Relaxed structures from a DFT study of gaseous CaF; name: calcium monofluoride

They can include metastable forms and fragments. An ion may have rearranged or come apart. Learned potentials proposed many of the starting structures.

The neutral form of CaF (1 Ca and 1 F atoms, doublet), relaxed in ωB97X-D3(BJ):
2
pbc="F F F"
Ca -0.101 -0.395 -0.895
F 0.101 0.395 0.895

The cation of CaF (1 Ca and 1 F atoms, charge +1, singlet), relaxed in ωB97X-D3(BJ):
2
pbc="F F F"
Ca -0.083 -0.395 -0.85
F 0.083 0.395 0.85

The anion of CaF (1 Ca and 1 F atoms, charge -1, singlet), relaxed in ωB97X-D3(BJ):
2
pbc="F F F"
Ca -0.068 -0.377 -0.941
F 0.068 0.377 0.941
